Relaxed structures from a DFT study of CH adsorbed on Co/Si-terminated CoSi2(110)

They can include metastable forms and reference structures, such as a clean host or a free molecule. Learned potentials proposed many of the starting structures, and made any amorphous part.

A slab (CCo30HSi60), relaxed in rev-vdW-DF2 with the first 54 atoms held:
92
Lattice="11.3475 0 0 -3.7825 10.6985 0 0 0 22.5" pbc="T T F"
Co 0 0 6
Si 6.935 0.446 6
Si 9.456 1.337 6
Co 5.043 1.783 6
Si 0.63 2.229 6
Si 3.152 3.12 6
Co -1.261 3.566 6
Si 5.674 4.012 6
Si 8.195 4.904 6
Co 3.783 5.349 6
Si -0.63 5.795 6
Si 1.891 6.687 6
Co -2.522 7.132 6
Si 4.413 7.578 6
Si 6.935 8.47 6
Co 2.522 8.915 6
Si -1.891 9.361 6
Si 0.63 10.253 6
Si 1.261 0.446 7.891
Co 8.195 0.892 7.891
Si 3.783 1.337 7.891
Si 6.304 2.229 7.891
Co 1.891 2.675 7.891
Si 8.826 3.12 7.891
Si 0 4.012 7.891
Co 6.935 4.458 7.891
Si 2.522 4.904 7.891
Si 5.043 5.795 7.891
Co 0.63 6.241 7.891
Si 7.565 6.687 7.891
Si -1.261 7.578 7.891
Co 5.674 8.024 7.891
Si 1.261 8.47 7.891
Si 3.782 9.361 7.891
Co -0.63 9.807 7.891
Si 6.304 10.253 7.891
Co 0 0 9.783
Si 6.935 0.446 9.783
Si 9.456 1.337 9.783
Co 5.043 1.783 9.783
Si 0.63 2.229 9.783
Si 3.152 3.12 9.783
Co -1.261 3.566 9.783
Si 5.674 4.012 9.783
Si 8.195 4.904 9.783
Co 3.783 5.349 9.783
Si -0.63 5.795 9.783
Si 1.891 6.687 9.783
Co -2.522 7.132 9.783
Si 4.413 7.578 9.783
Si 6.935 8.47 9.783
Co 2.522 8.915 9.783
Si -1.891 9.361 9.783
Si 0.63 10.253 9.783
Co 8.199 0.899 11.645
Co 1.907 2.678 11.628
Co 6.918 4.455 11.627
Co 0.627 6.234 11.648
Co 5.681 8.017 11.648
Co -0.638 9.815 11.65
Si 1.232 0.457 11.71
Si 3.792 1.347 11.693
Si 6.292 2.234 11.69
Si 8.833 3.143 11.702
Si -0.007 3.989 11.702
Si 2.534 4.898 11.69
Si 5.034 5.786 11.692
Si 7.593 6.675 11.71
Si -1.267 7.579 11.697
Si 1.261 8.472 11.685
Si 3.782 9.359 11.684
Si 6.31 10.252 11.697
Si 6.88 0.463 13.504
Si 9.436 1.335 13.524
Si -0.615 5.796 13.522
Si 1.95 6.671 13.503
Si 4.381 7.533 13.505
Si 6.936 8.459 13.522
Co 2.523 8.916 13.547
Si -1.898 9.37 13.52
Si 0.666 10.3 13.504
Co 5.026 1.842 13.577
Si 0.628 2.226 13.626
Si 2.889 3.023 13.621
Co -1.262 3.565 13.569
Si 5.937 4.108 13.619
Si 8.196 4.905 13.628
Co 3.802 5.291 13.577
Co -2.499 7.142 13.583
Co 7.539 10.688 13.583
C 4.413 3.566 14.551
H 4.414 3.567 15.647

A slab (CCo30HSi60), relaxed in rev-vdW-DF2 with the first 54 atoms held:
92
Lattice="11.3475 0 0 -3.7825 10.6985 0 0 0 22.5" pbc="T T F"
Co 0 0 6
Si 6.935 0.446 6
Si 9.456 1.337 6
Co 5.043 1.783 6
Si 0.63 2.229 6
Si 3.152 3.12 6
Co -1.261 3.566 6
Si 5.674 4.012 6
Si 8.195 4.904 6
Co 3.783 5.349 6
Si -0.63 5.795 6
Si 1.891 6.687 6
Co -2.522 7.132 6
Si 4.413 7.578 6
Si 6.935 8.47 6
Co 2.522 8.915 6
Si -1.891 9.361 6
Si 0.63 10.253 6
Si 1.261 0.446 7.891
Co 8.195 0.892 7.891
Si 3.783 1.337 7.891
Si 6.304 2.229 7.891
Co 1.891 2.675 7.891
Si 8.826 3.12 7.891
Si 0 4.012 7.891
Co 6.935 4.458 7.891
Si 2.522 4.904 7.891
Si 5.043 5.795 7.891
Co 0.63 6.241 7.891
Si 7.565 6.687 7.891
Si -1.261 7.578 7.891
Co 5.674 8.024 7.891
Si 1.261 8.47 7.891
Si 3.782 9.361 7.891
Co -0.63 9.807 7.891
Si 6.304 10.253 7.891
Co 0 0 9.783
Si 6.935 0.446 9.783
Si 9.456 1.337 9.783
Co 5.043 1.783 9.783
Si 0.63 2.229 9.783
Si 3.152 3.12 9.783
Co -1.261 3.566 9.783
Si 5.674 4.012 9.783
Si 8.195 4.904 9.783
Co 3.783 5.349 9.783
Si -0.63 5.795 9.783
Si 1.891 6.687 9.783
Co -2.522 7.132 9.783
Si 4.413 7.578 9.783
Si 6.935 8.47 9.783
Co 2.522 8.915 9.783
Si -1.891 9.361 9.783
Si 0.63 10.253 9.783
Co 1.906 2.675 11.632
Co 6.934 4.458 11.639
Co 0.615 6.24 11.634
Co -0.63 9.806 11.621
Si 1.258 0.448 11.69
Co 8.194 0.893 11.683
Si 3.784 1.337 11.678
Si 6.293 2.24 11.702
Si 8.83 3.132 11.704
Si 0.007 4.012 11.676
Si 2.515 4.902 11.676
Si 5.039 5.785 11.704
Si 7.575 6.675 11.702
Si -1.263 7.578 11.678
Co 5.674 8.024 11.681
Si 1.264 8.468 11.69
Si 3.764 9.354 11.692
Si 6.323 10.26 11.693
Si 6.861 0.411 13.477
Si 9.536 1.355 13.476
Co 4.993 1.737 13.537
Co -1.184 3.558 13.537
Co 3.707 5.359 13.537
Si 1.826 6.673 13.55
Co -2.474 7.177 13.538
Si 4.336 7.562 13.478
Si 7.005 8.503 13.48
Si -1.846 9.385 13.548
Si 0.584 10.227 13.549
Co 0.028 0.013 13.577
Si 0.699 2.243 13.554
Si 3.139 3.118 13.588
Si 5.655 4.01 13.584
Si 8.212 4.904 13.585
Si -0.621 5.797 13.585
Co 2.495 8.903 13.576
C 6.934 4.457 14.796
H 6.932 4.458 15.889
